Relaxed structures from a DFT study of the reaction C6H4N3* + H* → benzotriazole at a full inhibitor layer of benzotriazole (bound by benzotriazole + OH* → C6H4N3* + H2O; 3.6 per nm²) on amorphous Al2O3 with 7.2 OH per nm²

They can include metastable forms and reference structures, such as a clean host or a free molecule. Learned potentials proposed many of the starting structures, and made any amorphous part.

A slab (Al36C18H21N9O57), relaxed in r2SCAN+rVV10 with the first 52 atoms held:
141
Lattice="10.3634 0 0 -0.0736 10.699 0 0 0 32.5" pbc="T T F"
H 0.559 4.656 6
H 9.607 0.713 6.199
H 5.632 10.403 6.731
O 0.467 5.129 6.829
O 9.748 10.666 6.761
H 9.216 6.821 7.071
O 5.081 10.394 7.52
H 5.85 3.325 7.611
H 1.074 0.032 7.696
O 8.667 6.339 7.703
O 9.895 2.857 7.856
O 7.309 9.059 7.923
O 7.394 1.112 8.008
O 5.21 2.731 8.013
O 2.407 3.369 8.13
Al 9.449 4.684 8.081
Al 1.776 5.05 8.104
O 2.843 6.349 8.106
Al 8.641 10.293 8.097
O 1.708 0.529 8.281
Al 1.059 2.227 8.485
Al 5.694 1.061 8.626
O 7.882 4.029 8.639
O 9.609 8.793 8.656
Al 8.473 2.212 8.85
Al 5.698 9.097 8.78
Al 8.071 7.672 8.858
O 3.776 9.044 9.201
Al 3.864 3.176 9.336
O 0.419 4.942 9.326
O 9.387 0.712 9.424
Al 3.141 7.388 9.432
O 4.031 1.361 9.509
O 6.329 7.542 9.528
Al 2.936 10.63 9.5
O 5.972 10.427 9.972
Al 6.879 4.149 10.114
O 0.801 2.328 10.245
O 5.134 4.168 10.174
Al 10.305 8.272 10.16
O 1.593 7.613 10.329
O 9.011 7.104 10.36
O 7.605 2.534 10.503
O 2.728 4.054 10.619
Al 0.226 0.58 10.739
O 4.096 6.629 10.674
Al 0.954 4.024 10.781
O 1.936 10.629 10.955
O 7.274 5.504 11.122
Al 5.875 6.843 11.183
O 9.971 9.604 11.252
Al 4.009 4.947 11.604
Al 8.877 5.932 11.69
Al 5.943 10.159 11.69
O 10.108 4.615 11.957
Al 8.075 1.766 12.065
Al 1.968 7.273 12.06
O 6.346 8.402 12.15
O 9.828 1.359 12.196
O 7.322 0.266 12.417
O 2.491 5.668 12.598
O 5.229 5.965 12.622
O 4.47 10.578 12.649
Al 2.589 10.442 12.67
O 4.471 3.584 12.831
O 0.298 7.544 12.773
O 2.773 8.564 12.917
Al 10.068 9.239 12.917
O 7.531 2.967 13.199
O 2.33 1.472 13.313
O 8.713 6.039 13.488
O 0.92 10.267 13.552
Al 0.455 1.284 13.692
Al 5.976 3.267 13.831
Al 9.887 4.456 13.811
Al 7.044 8.525 13.78
Al 3.494 2.585 13.889
O 8.79 8.886 14.096
O 0.275 2.939 14.286
Al 2.378 5.417 14.344
Al 5.194 6.157 14.324
Al 5.02 0.058 14.435
Al 10.102 7.107 14.533
O 5.007 1.85 14.56
O 0.687 5.603 14.593
Al 2.84 8.393 14.705
O 6.502 9.919 14.745
O 6.574 7.148 14.761
O 6.102 4.719 14.891
O 3.556 6.689 14.886
O 9.414 0.925 14.953
O 2.856 3.849 14.975
Al 7.71 5.643 15.016
O 3.667 9.819 15.138
O 8.787 4.249 15.254
O 1.137 8.115 15.307
Al 8.107 10.457 15.378
Al 9.414 2.622 15.644
H 2.196 3.606 15.821
O 8.929 6.755 15.919
H 0.779 8.75 15.992
H 8.576 7.538 16.358
N 7.229 1.085 16.519
N 7.85 2.254 16.712
N 8.68 9.464 16.924
N 1.447 3.343 17.013
N 0.294 2.642 17.122
N 6.108 0.981 17.182
N 10.026 9.358 17.175
C 7.089 2.966 17.571
H 5.895 9.161 17.674
C 5.978 2.147 17.873
H 8.136 4.841 17.932
N 2.059 3.495 18.144
C 7.26 4.234 18.138
C 8.034 9.041 18.055
C 0.18 2.3 18.439
C 6.678 8.894 18.372
N 10.257 8.899 18.361
H 8.768 1.056 18.685
C 4.982 2.587 18.751
H 4.12 1.972 18.971
C 6.265 4.65 18.996
C 9.049 8.688 18.965
C 1.305 2.858 19.083
C 9.618 1.529 19.155
C 5.143 3.843 19.291
H 6.345 5.626 19.46
C 6.394 8.416 19.636
H 4.379 4.24 19.946
H 5.358 8.293 19.928
C 8.744 8.203 20.241
C 9.853 1.361 20.503
C 1.526 2.687 20.454
C 7.408 8.08 20.56
H 2.393 3.119 20.938
H 9.531 7.937 20.935
H 9.164 0.757 21.081
C 0.604 1.936 21.15
H 7.123 7.71 21.537
H 0.739 1.768 22.211
